Relaxed structures from a DFT study of the ligand transfer F* + SiHCl(CH3)2 → Cl* + SiHF(CH3)2, which hands Cl to the added Hf atom (originally bonded to 6 F) on HfF4(100) with one added HfF4 unit

They can include metastable forms and reference structures, such as a clean host or a free molecule. Learned potentials proposed many of the starting structures, and made any amorphous part.

A slab (C2ClF132H7Hf33Si), relaxed in r2SCAN+rVV10 with the first 54 atoms held:
176
Lattice="12.5099 0 0 -3.1301 12.1119 0 0 0 32.5" pbc="T T F"
F 6.862 3.337 6
F -0.847 4.198 6.009
F -0.958 9.393 6
F 3.844 10.254 6.009
F 12.185 1.041 6.611
F 3.534 3.062 6.595
F 4.365 7.097 6.611
F 8.224 9.118 6.595
F 9.27 5.714 6.898
F 1.45 11.769 6.898
F 7.005 0.626 7.086
F -0.815 6.682 7.086
F 9.272 3.13 7.294
F 1.452 9.186 7.294
Hf 7.364 2.529 7.61
Hf 10.753 4.718 7.566
Hf -0.456 8.585 7.61
Hf 2.933 10.774 7.566
F 1.586 2.205 8.095
F 6.276 8.261 8.095
F 4.196 5.037 8.199
F 8.885 11.093 8.199
F 5.468 2.561 8.308
F 10.158 8.617 8.308
F 11.482 2.902 8.389
F 3.661 8.958 8.389
Hf -0.117 1.059 8.47
Hf 3.429 3.119 8.461
Hf 4.573 7.115 8.47
Hf 8.118 9.175 8.461
F 7.421 4.031 8.985
F -0.319 5.206 9.028
F -0.399 10.087 8.985
F 4.371 11.262 9.028
F 1.973 4.347 9.243
F 6.662 10.404 9.243
F 10.512 0.708 9.254
F 3.602 1.217 9.28
F 8.157 1.512 9.276
F 6.129 6.044 9.302
F 2.691 6.764 9.254
F 8.292 7.274 9.28
F 0.337 7.568 9.277
F -1.691 12.1 9.302
F 9.638 5.04 9.384
F 1.818 11.096 9.384
F 0.243 1.979 10.409
F 4.248 3.604 10.396
Hf 7.881 5.522 10.368
Hf 1.084 5.927 10.354
F 4.932 8.034 10.41
F 8.938 9.661 10.396
Hf 0.06 11.578 10.368
Hf 5.774 11.983 10.354
F 7.177 0.331 11.43
F 6.288 4.593 11.421
F 2.771 5.39 11.433
F -0.668 6.371 11.403
F 0.848 9.939 11.414
F 5.282 10.254 11.446
F -1.524 10.653 11.41
F 7.444 11.442 11.424
F 4.672 0.395 11.491
F 2.289 0.931 11.51
F 9.451 1.522 11.512
F 8.678 3.907 11.452
F 0.613 4.201 11.473
F 9.345 6.427 11.533
F 6.974 6.972 11.518
F 1.633 7.559 11.519
F -0.019 0.387 12.288
Hf 0.913 2.268 12.335
Hf 4.386 4.419 12.318
F 4.694 6.434 12.342
Hf 5.609 8.327 12.331
F 7.474 9.13 12.346
Hf 9.073 10.481 12.299
F 2.794 3.075 12.388
F 5.195 2.571 12.736
F 3.616 8.6 12.727
F 9.858 8.624 12.725
F 11.436 2.583 12.765
F 2.566 10.797 12.962
Hf 5.967 0.699 13.126
Hf 9.421 2.867 13.121
F 10.335 4.76 13.138
Hf 10.658 6.78 13.138
F -0.26 8.141 13.086
Hf 1.622 8.938 13.087
F 7.563 2.05 13.155
F -0.145 5.767 13.839
F 4.04 0.529 13.941
F 8.036 4.238 13.925
F 5.652 4.764 13.948
F 5.599 9.677 13.924
F 0.325 10.294 13.914
F -2.128 10.822 13.892
F 9.742 0.936 13.989
F 1.549 1.165 13.984
F 0.964 3.575 14
F 3.155 4.902 14.027
F 8.721 6.608 14.038
F 6.295 7.274 14.035
F 7.886 10.927 13.972
F 4.448 11.82 14.012
F 1.91 7.112 14.074
F -1.691 7.486 15.049
F 2.473 9.399 15.017
Hf -0.665 11.719 15.048
F 6.082 1.4 15.095
F 10.026 3.154 15.061
Hf 1.401 5.293 15.072
Hf 7.149 5.683 15.085
Hf 6.16 11.306 15.095
F -0.986 9.864 15.96
F 2.843 1.333 16.115
F -0.259 4.37 16.065
F 0.432 6.722 16.145
F 6.998 9.678 16.052
F 8.412 0.773 16.199
F 6.697 3.84 16.15
F 8.795 5.122 16.199
F 5.394 6.021 16.18
F 4.54 10.444 16.192
F 1.096 11.333 16.152
F -2.287 11.976 16.296
F 2.181 3.866 16.414
F 2.806 6.279 16.363
F 7.542 7.223 16.438
F 7.586 12.055 16.396
Hf 2.598 10.202 16.924
Hf 6.957 1.979 16.993
Hf 10.432 4.091 16.974
F 1.087 8.844 17.007
F 11.302 2.209 17.078
Hf -0.901 8.047 17.086
F 4.919 2.312 17.202
F 10.72 6.11 17.182
F 9.623 8.459 17.284
F 6.302 0.018 17.371
F 8.755 2.929 17.393
F 3.604 8.496 17.561
Hf 3.013 2.575 17.828
Hf 4.176 6.52 17.823
Hf 12.094 0.468 17.899
F 1.045 1.996 17.925
Hf 7.574 8.739 17.9
F 4.074 4.511 17.976
F 8.564 10.555 18.147
F 5.936 7.247 18.374
F 3.347 0.666 18.53
F -0.856 9.694 18.451
F 6.102 9.793 18.518
F -0.255 7.277 18.705
F 1.727 10.566 18.702
F 10.722 4.096 18.833
F 6.846 2.116 18.865
F -2.024 11.933 19.124
F 10.978 0.836 19.36
F 3.309 6.557 19.488
F 8.217 8.003 19.515
F 2.747 3.053 19.629
Hf -0.169 11.099 19.826
H 0.563 5.645 20.41
H 10.51 7.395 20.46
Cl 1.092 8.957 20.913
F 0.992 12.094 20.932
F -1.347 10.683 21.24
C 0.745 5.849 21.465
C -1.835 7.571 21.521
H 1.821 5.852 21.64
H 10.245 8.533 21.795
Si -0.049 7.443 21.95
H 0.304 5.038 22.051
H 10.144 6.787 22.069
H 0.222 7.806 23.358

A slab (C2ClF132H7Hf33Si), relaxed in r2SCAN+rVV10 with the first 54 atoms held:
176
Lattice="12.5099 0 0 -3.1301 12.1119 0 0 0 32.5" pbc="T T F"
F 6.862 3.337 6
F -0.847 4.198 6.009
F -0.958 9.393 6
F 3.844 10.254 6.009
F 12.185 1.041 6.611
F 3.534 3.062 6.595
F 4.365 7.097 6.611
F 8.224 9.118 6.595
F 9.27 5.714 6.898
F 1.45 11.769 6.898
F 7.005 0.626 7.086
F -0.815 6.682 7.086
F 9.272 3.13 7.294
F 1.452 9.186 7.294
Hf 7.364 2.529 7.61
Hf 10.753 4.718 7.566
Hf -0.456 8.585 7.61
Hf 2.933 10.774 7.566
F 1.586 2.205 8.095
F 6.276 8.261 8.095
F 4.196 5.037 8.199
F 8.885 11.093 8.199
F 5.468 2.561 8.308
F 10.158 8.617 8.308
F 11.482 2.902 8.389
F 3.661 8.958 8.389
Hf -0.117 1.059 8.47
Hf 3.429 3.119 8.461
Hf 4.573 7.115 8.47
Hf 8.118 9.175 8.461
F 7.421 4.031 8.985
F -0.319 5.206 9.028
F -0.399 10.087 8.985
F 4.371 11.262 9.028
F 1.973 4.347 9.243
F 6.662 10.404 9.243
F 10.512 0.708 9.254
F 3.602 1.217 9.28
F 8.157 1.512 9.276
F 6.129 6.044 9.302
F 2.691 6.764 9.254
F 8.292 7.274 9.28
F 0.337 7.568 9.277
F -1.691 12.1 9.302
F 9.638 5.04 9.384
F 1.818 11.096 9.384
F 0.243 1.979 10.409
F 4.248 3.604 10.396
Hf 7.881 5.522 10.368
Hf 1.084 5.927 10.354
F 4.932 8.034 10.41
F 8.938 9.661 10.396
Hf 0.06 11.578 10.368
Hf 5.774 11.983 10.354
F 7.169 0.34 11.418
F 8.684 3.907 11.449
F 6.29 4.591 11.416
F 2.77 5.387 11.428
F -0.667 6.397 11.4
F 0.873 9.92 11.381
F 5.277 10.257 11.448
F -1.517 10.652 11.425
F 7.443 11.439 11.424
F 4.664 0.383 11.504
F 2.287 0.93 11.509
F 9.451 1.517 11.515
F 0.609 4.204 11.474
F 9.347 6.428 11.522
F 6.971 6.968 11.523
F 1.623 7.55 11.539
F -0.021 0.384 12.289
Hf 0.914 2.264 12.335
Hf 4.385 4.42 12.313
F 4.688 6.435 12.336
Hf 5.603 8.329 12.331
F 7.472 9.125 12.343
Hf 9.072 10.479 12.304
F 2.794 3.071 12.384
F 5.201 2.574 12.727
F 3.611 8.602 12.742
F 9.864 8.627 12.728
F 11.437 2.585 12.757
F 2.589 10.801 12.978
Hf 5.972 0.706 13.122
Hf 9.426 2.869 13.119
F 10.337 4.763 13.141
Hf 10.655 6.78 13.132
Hf 1.614 8.952 13.091
F 7.563 2.061 13.15
F -0.263 8.157 13.152
F -0.125 5.768 13.798
F 0.304 10.402 13.762
F 8.044 4.238 13.919
F 5.66 4.763 13.934
F 5.59 9.68 13.927
F -2.166 10.822 13.932
F 4.066 0.58 13.968
F 9.757 0.952 13.997
F 1.547 1.143 13.986
F 0.959 3.562 13.998
F 3.15 4.894 14.015
F 8.684 6.618 13.988
F 6.274 7.28 14.036
F 7.865 10.914 13.965
F 4.482 11.846 13.971
F 1.923 7.117 14.073
Hf 1.39 5.302 15.049
Hf -0.64 11.704 15.037
F 6.119 1.382 15.111
F 10.02 3.165 15.062
Hf 7.162 5.687 15.06
F -1.737 7.37 15.06
F 2.359 9.416 15.051
Hf 6.149 11.318 15.083
F -0.832 9.733 15.807
F -0.277 4.401 16.044
F 2.835 1.334 16.092
F 6.717 3.838 16.134
F 5.407 5.994 16.148
F 0.437 6.762 16.145
F 6.93 9.695 16.088
F 1.121 11.327 16.137
F 8.436 0.778 16.227
F 8.821 5.161 16.185
F 4.484 10.519 16.152
F 2.793 6.206 16.334
F 7.645 12.047 16.338
F 2.145 3.849 16.385
F 7.527 7.232 16.419
F -2.186 11.85 16.401
Hf 6.955 1.984 16.994
F 11.293 2.201 17.045
Hf 10.431 4.099 16.976
Hf 2.598 10.194 16.985
Hf -0.902 8.054 17.108
F 4.911 2.321 17.195
F 3.724 8.412 17.174
F 9.608 8.457 17.208
F 1.169 8.801 17.201
F 10.759 6.103 17.273
F 6.311 0.028 17.45
F 8.744 2.949 17.388
Hf 2.99 2.599 17.798
Hf 4.191 6.519 17.751
Hf 12.082 0.468 17.873
F 1.019 1.975 17.893
Hf 7.596 8.735 17.89
F 4.069 4.524 17.981
F 8.596 10.546 18.123
F -0.956 9.848 18.251
F 5.933 7.265 18.362
F 3.256 0.729 18.514
F 6.162 9.812 18.597
F 1.475 10.766 18.642
F 10.721 4.017 18.829
F -0.357 7.468 18.82
F 6.828 2.179 18.868
H 3.601 9.778 19.008
F 10.863 0.761 19.27
F -2.122 11.988 19.286
F 3.249 6.757 19.367
F 8.242 7.991 19.496
F 2.677 3.115 19.581
Hf -0.286 11.117 19.774
H 6.167 0.278 20.386
Si 3.581 9.981 20.513
H 4.779 12.091 20.499
C 3.797 11.771 20.859
H 5.792 9.063 20.997
F -1.259 10.067 20.998
F 3.601 0.172 21.06
H 4.546 7.803 21.149
Cl 1.657 9.34 21.077
C 4.778 8.85 21.337
H 3.754 11.947 21.936
H 4.732 9.022 22.415

A slab (ClF131Hf33), relaxed in r2SCAN+rVV10 with the first 54 atoms held:
165
Lattice="12.5099 0 0 -3.1301 12.1119 0 0 0 32.5" pbc="T T F"
F 6.862 3.337 6
F -0.847 4.198 6.009
F -0.958 9.393 6
F 3.844 10.254 6.009
F 12.185 1.041 6.611
F 3.534 3.062 6.595
F 4.365 7.097 6.611
F 8.224 9.118 6.595
F 9.27 5.714 6.898
F 1.45 11.769 6.898
F 7.005 0.626 7.086
F -0.815 6.682 7.086
F 9.272 3.13 7.294
F 1.452 9.186 7.294
Hf 7.364 2.529 7.61
Hf 10.753 4.718 7.566
Hf -0.456 8.585 7.61
Hf 2.933 10.774 7.566
F 1.586 2.205 8.095
F 6.276 8.261 8.095
F 4.196 5.037 8.199
F 8.885 11.093 8.199
F 5.468 2.561 8.308
F 10.158 8.617 8.308
F 11.482 2.902 8.389
F 3.661 8.958 8.389
Hf -0.117 1.059 8.47
Hf 3.429 3.119 8.461
Hf 4.573 7.115 8.47
Hf 8.118 9.175 8.461
F 7.421 4.031 8.985
F -0.319 5.206 9.028
F -0.399 10.087 8.985
F 4.371 11.262 9.028
F 1.973 4.347 9.243
F 6.662 10.404 9.243
F 10.512 0.708 9.254
F 3.602 1.217 9.28
F 8.157 1.512 9.276
F 6.129 6.044 9.302
F 2.691 6.764 9.254
F 8.292 7.274 9.28
F 0.337 7.568 9.277
F -1.691 12.1 9.302
F 9.638 5.04 9.384
F 1.818 11.096 9.384
F 0.243 1.979 10.409
F 4.248 3.604 10.396
Hf 7.881 5.522 10.368
Hf 1.084 5.927 10.354
F 4.932 8.034 10.41
F 8.938 9.661 10.396
Hf 0.06 11.578 10.368
Hf 5.774 11.983 10.354
F 7.172 0.333 11.418
F 6.29 4.59 11.42
F 2.769 5.385 11.431
F -0.666 6.397 11.399
F 0.864 9.909 11.367
F 5.279 10.254 11.45
F -1.517 10.652 11.421
F 7.44 11.437 11.422
F 4.658 0.383 11.511
F 2.286 0.936 11.505
F 9.457 1.516 11.521
F 8.684 3.914 11.462
F 0.605 4.204 11.473
F 9.351 6.431 11.518
F 6.974 6.97 11.521
F 1.626 7.548 11.538
F -0.025 0.388 12.273
Hf 0.913 2.27 12.334
Hf 4.389 4.418 12.319
F 4.695 6.429 12.331
Hf 5.606 8.325 12.334
F 7.472 9.126 12.348
Hf 9.068 10.482 12.299
F 2.797 3.074 12.393
F 5.203 2.57 12.73
F 3.613 8.589 12.746
F 9.859 8.627 12.737
F 11.44 2.581 12.774
F 2.6 10.794 12.933
Hf 5.98 0.7 13.125
F 7.567 2.049 13.133
Hf 9.425 2.867 13.132
F 10.339 4.761 13.148
Hf 10.653 6.775 13.128
F -0.267 8.162 13.148
Hf 1.613 8.956 13.071
F -0.113 5.772 13.795
F 0.322 10.41 13.757
F 8.039 4.215 13.95
F 5.656 4.759 13.949
F 5.596 9.678 13.93
F -2.17 10.842 13.906
F 4.092 0.565 13.994
F 9.732 0.946 14.019
F 1.548 1.145 13.969
F 0.975 3.572 14.004
F 3.153 4.919 14.024
F 8.674 6.599 13.985
F 6.27 7.275 14.041
F 7.865 10.93 13.963
F 4.461 11.824 14.015
F 1.913 7.147 14.095
F 2.408 9.458 15.022
Hf -0.657 11.707 15.027
F 6.144 1.405 15.103
F 10.037 3.153 15.07
Hf 1.397 5.316 15.062
Hf 7.153 5.685 15.087
F -1.745 7.344 15.057
Hf 6.16 11.3 15.104
F -0.899 9.716 15.712
F -0.276 4.392 16.035
F 2.82 1.368 16.05
F 6.98 9.685 16.071
F 6.723 3.851 16.175
F 8.833 5.153 16.188
F 5.397 6.023 16.179
F 0.422 6.731 16.16
F 4.499 10.433 16.181
F 1.04 11.308 16.197
F 8.426 0.719 16.272
F 2.148 3.892 16.419
F 2.809 6.3 16.359
F 7.537 7.224 16.435
F -2.184 11.857 16.397
F 7.647 12.047 16.373
Hf 2.58 10.19 16.942
Hf 6.971 1.976 17
Hf 10.445 4.099 16.984
F 11.334 2.199 17.073
Hf -0.927 8.074 17.057
F 1.112 8.822 17.051
F 4.934 2.324 17.155
F 9.601 8.502 17.182
F 10.759 6.108 17.28
F 6.254 -0.001 17.406
F 8.762 2.927 17.379
F 3.614 8.515 17.581
Hf 3.029 2.588 17.776
Hf 4.178 6.524 17.824
Hf 12.105 0.459 17.907
F 1.073 1.935 17.931
F 4.087 4.514 17.945
Hf 7.586 8.732 17.91
F -0.901 9.956 18.108
F 8.589 10.554 18.173
F 3.373 0.662 18.39
F 5.939 7.255 18.382
F 6.129 9.799 18.544
F 10.72 4.021 18.835
F -0.386 7.568 18.79
F 1.664 10.506 18.804
F 6.832 2.104 18.868
F 10.964 0.807 19.344
F -2.049 11.932 19.319
F 3.27 6.553 19.46
F 8.297 7.979 19.479
F 2.793 3.016 19.586
Hf -0.184 11.107 19.675
F -0.681 9.705 20.807
Cl 3.854 0.306 21.372
